Relaxed crystal structures

Re2RuIr (P-6m2), relaxed in r2SCAN:
{"group": "P-6m2", "cell": {"a": 2.743, "c": 8.72}, "sites": [["Ir", "1a", 0, 0, 0], ["Ru", "1b", 0, 0, 0.5], ["Re", "2h", "1/3", "2/3", 0.252]]}

W3Re4Ir (P-6m2), relaxed in r2SCAN:
{"group": "P-6m2", "cell": {"a": 5.557, "c": 4.512}, "sites": [["Ir", "1a", 0, 0, 0], ["Re", "3j", 0.5013, 0.4987, 0], ["Re", "1d", "1/3", "2/3", 0.5], ["W", "3k", 0.8326, 0.1674, 0.5]]}

Mo6ReIr (Pm-3), relaxed in r2SCAN:
{"group": "Pm-3", "cell": {"a": 4.979}, "sites": [["Ir", "1a", 0, 0, 0], ["Re", "1b", 0.5, 0.5, 0.5], ["Mo", "6f", 0.2513, 0, 0.5]]}

Mo2IrB6 (Cmcm), relaxed in r2SCAN:
{"group": "Cmcm", "cell": {"a": 8.799, "b": 5.058, "c": 7.535}, "sites": [["Ir", "4c", 0, 0.3373, 0.25], ["Mo", "8g", 0.3348, 0.3308, 0.25], ["B", "8f", 0, 0.3278, 0.5463], ["B", "16h", 0.3311, 0.335, 0.5455]]}

WReIrB6 (Ama2), relaxed in r2SCAN:
{"group": "Ama2", "cell": {"a": 7.474, "b": 5.048, "c": 8.789}, "sites": [["Ir", "4b", 0.25, 0.3375, 0], ["W", "4b", 0.25, 0.3319, 0.3326], ["Re", "4b", 0.25, 0.3337, 0.6635], ["B", "8c", 0.5477, 0.3285, -0.001], ["B", "8c", 0.5477, 0.3345, 0.3294], ["B", "8c", 0.5471, 0.3364, 0.6672]]}

Os2IrB6 (Cmcm), relaxed in r2SCAN:
{"group": "Cmcm", "cell": {"a": 8.864, "b": 5.127, "c": 7.251}, "sites": [["Ir", "4c", 0, 0.33, 0.25], ["Os", "8g", 0.3314, 0.3357, 0.25], ["B", "8f", 0, 0.3319, 0.5561], ["B", "16h", 0.3324, 0.3341, 0.551]]}

Re6OsIr (P-6m2), relaxed in r2SCAN:
{"group": "P-6m2", "cell": {"a": 5.523, "c": 4.39}, "sites": [["Ir", "1a", 0, 0, 0], ["Re", "3j", 0.5027, 0.4973, 0], ["Os", "1d", "1/3", "2/3", 0.5], ["Re", "3k", 0.8309, 0.1691, 0.5]]}

Re6OsIr (Pmm2), relaxed in r2SCAN:
{"group": "Pmm2", "cell": {"a": 5.518, "b": 4.388, "c": 4.789}, "sites": [["Ir", "1a", 0, 0, 0], ["Re", "1c", 0.5, 0, -0.0047], ["Re", "2e", 0.2484, 0, 0.5024], ["Os", "1d", 0.5, 0.5, 0.3338], ["Re", "1b", 0, 0.5, 0.3363], ["Re", "2f", 0.2527, 0.5, 0.8311]]}

Re6OsIr (P-3m1), relaxed in r2SCAN:
{"group": "P-3m1", "cell": {"a": 5.523, "c": 8.78}, "sites": [["Ir", "2d", "1/3", "2/3", 0.1242], ["Os", "2d", "1/3", "2/3", 0.6257], ["Re", "6i", 0.8366, 0.1634, 0.1246], ["Re", "6i", 0.8349, 0.1651, 0.6246]]}
